Relaxed crystal structures

CuScO2 (P2/c), relaxed in r2SCAN:
{"group": "P2/n", "cell": {"a": 4.043, "b": 7.459, "c": 3.239, "beta": 91.77}, "sites": [["Sc", "2f", 0.25, 0.1283, 0.75], ["O", "2e", 0.25, 0.9424, 0.25], ["O", "2e", 0.25, 0.3168, 0.25], ["Cu", "2c", 0, 0.5, 0]]}

CuScO2 (Pnnm), no spin, relaxed in r2SCAN:
{"group": "Pnnm", "cell": {"a": 5.59, "b": 5.055, "c": 3.18}, "sites": [["Sc", "2a", 0, 0, 0], ["Cu", "2d", 0.5, 0, 0], ["O", "4g", 0.3179, 0.3033, 0]]}

SrNiO2 (Cmcm), relaxed in r2SCAN:
{"group": "Cmcm", "cell": {"a": 5.509, "b": 8.587, "c": 4.678}, "sites": [["Sr", "4c", 0, 0.3469, 0.25], ["Ni", "4a", 0, 0, 0], ["O", "8g", 0.2282, 0.0869, 0.25]]}
